Relaxed point defects in MgHgSi2P4 (I-4)

Each is one defect in a periodic cell, named by the atoms that it adds and removes. Nearby atoms may have rearranged, and its site needn't be the most stable one. Unless it was free, the lattice is the bulk crystal's, which may come from another functional.

One interstitial Li atom (Hg6LiMg6P24Si12, charge -1), relaxed in r2SCAN:
49
Lattice="2.8372 -8.5116 -5.2141 2.8372 8.5116 -5.2141 8.5116 -2.8372 5.2141" pbc="T T T"
Hg 5.679 -2.804 -7.805
P 7.168 -4.5 -6.46
P 9.956 -1.177 -6.487
P 4.258 -1.146 -6.462
P 7.176 1.214 -6.473
P 4.283 4.507 -6.509
Si 5.657 -5.708 -5.283
Si 5.708 0.048 -5.23
Mg 2.892 2.858 -5.214
Mg 8.587 -2.787 -5.122
Li 8.53 -5.74 -4.58
P 6.743 -7.328 -4.21
P 4.541 -4.248 -3.979
P 10.251 -4.259 -3.862
P 6.849 -1.384 -3.928
P 12.56 -1.445 -3.94
P 10.21 1.441 -3.906
P 4.544 1.453 -3.912
P 6.871 4.261 -3.943
P 4.51 7.097 -3.9
Si 5.721 -8.511 -2.578
Hg 2.873 -5.683 -2.632
Si 5.666 -2.799 -2.645
Si 11.401 -2.831 -2.604
Hg 2.825 -0.025 -2.643
Hg 8.588 -0.012 -2.586
Si 5.715 2.865 -2.604
Hg 7.673 -6.31 -1.923
P 9.993 -7.344 -1.352
P 1.413 1.659 -1.376
P 7.072 -3.879 -1.33
P 4.252 -1.665 -1.344
P 10.027 -1.665 -1.268
P 7.135 1.727 -1.264
P 10.023 4.042 -1.301
Mg 11.365 -5.7 -0.058
Mg 5.769 -0.109 -0.141
Si 8.567 -8.485 -0.019
Mg 5.747 -5.614 0.006
Si 2.847 -2.809 0.004
Si 8.547 -2.821 -0.033
Mg 0.065 0.025 0.005
Si 8.61 2.914 0.021
P 9.691 -4.301 1.219
P 7.39 -1.393 1.257
P 9.734 1.407 1.272
Si 8.552 -5.676 2.608
Hg 5.715 -2.822 2.594
Si 8.541 0.019 2.586

One interstitial Li atom (Hg12LiMg12P48Si24, charge +1), relaxed in r2SCAN:
97
Lattice="-8.5116 -8.5116 -5.2141 -8.5116 8.5116 5.2141 -5.6744 5.6744 -10.4282" pbc="T T T"
Hg -14.199 0.007 -13.029
P -12.757 -1.675 -11.715
P -15.628 1.675 -11.702
P -9.95 1.669 -11.705
Mg -17.023 0.004 -10.425
Mg -11.426 -0.002 -10.398
Si -19.849 2.837 -10.428
Si -14.193 2.845 -10.422
Si -8.516 2.868 -10.412
P -15.355 -1.396 -9.15
P -21.016 4.292 -9.162
P -18.719 7.044 -9.191
P -9.698 -1.427 -9.107
P -13.035 1.418 -9.12
P -7.324 1.43 -9.1
P -15.357 4.293 -9.144
P -9.691 4.292 -9.14
P -13.005 7.084 -9.145
P -7.342 7.077 -9.145
Hg -17.017 8.518 -8.089
Si -14.196 -0.001 -7.816
Si -8.511 -0.002 -7.781
Hg -17.008 2.833 -7.821
Hg -11.348 2.848 -7.815
Si -19.859 5.671 -7.81
Si -14.168 5.684 -7.831
Si -8.512 5.683 -7.822
Hg -11.325 8.518 -7.824
Hg -11.433 -2.888 -7.749
Hg -5.587 2.889 -7.744
P -9.905 -4.505 -6.495
P -12.797 -1.157 -6.481
P -7.109 -1.181 -6.485
P -15.586 1.165 -6.489
P -9.916 1.173 -6.487
P -18.459 4.499 -6.495
P -12.788 4.515 -6.492
P -7.124 4.504 -6.493
P -15.586 6.844 -6.496
P -9.906 6.843 -6.49
P -12.776 10.185 -6.497
Li -17.018 8.519 -5.441
Mg -8.517 -8.504 -5.214
Mg -8.517 -2.838 -5.204
Si -11.346 0 -5.202
Si -5.677 -0.01 -5.202
Mg -14.182 2.834 -5.222
Mg -8.511 2.835 -5.204
Si -17.021 5.644 -5.204
Si -11.339 5.668 -5.212
Si -5.682 5.672 -5.214
Mg -14.112 8.515 -5.185
P -4.511 4.221 -3.953
P -12.514 -4.229 -3.942
P -6.848 -4.242 -3.931
P -10.177 -1.439 -3.926
P -4.502 -1.446 -3.922
P -18.194 1.437 -3.934
P -12.518 1.443 -3.935
P -6.842 1.436 -3.934
P -15.845 4.226 -3.927
P -10.174 4.233 -3.929
P -12.496 7.099 -3.914
P -10.174 9.916 -3.926
Si -11.348 -2.839 -2.609
Si -5.688 -2.843 -2.614
Hg -14.179 0.002 -2.61
Hg -8.504 -0.002 -2.613
Hg -2.837 0.01 -2.606
Si -17.027 2.833 -2.612
Si -11.345 2.836 -2.611
Si -5.671 2.831 -2.612
Hg -14.181 5.67 -2.606
Hg -8.507 5.678 -2.612
Si -11.332 8.511 -2.605
P -12.746 -1.672 -1.29
P -7.074 -1.676 -1.28
P -15.633 1.665 -1.289
P -9.942 1.67 -1.288
P -4.275 1.671 -1.282
P -12.747 4.002 -1.286
P -7.063 4.009 -1.295
P -9.941 7.343 -1.281
P -12.738 9.658 -1.271
Mg -11.339 -0.009 -0.028
Mg -5.678 0.004 -0.013
Si -14.203 2.843 -0.021
Si -8.492 2.833 -0.022
Si -2.838 2.837 -0.001
Mg -11.36 5.689 -0.023
Mg -5.681 5.676 0.006
Si -8.512 8.509 0.006
Mg -11.343 11.339 -0.003
P -9.643 4.316 1.234
P -7.342 7.075 1.289
Si -8.504 5.685 2.622
P -9.914 6.847 3.937
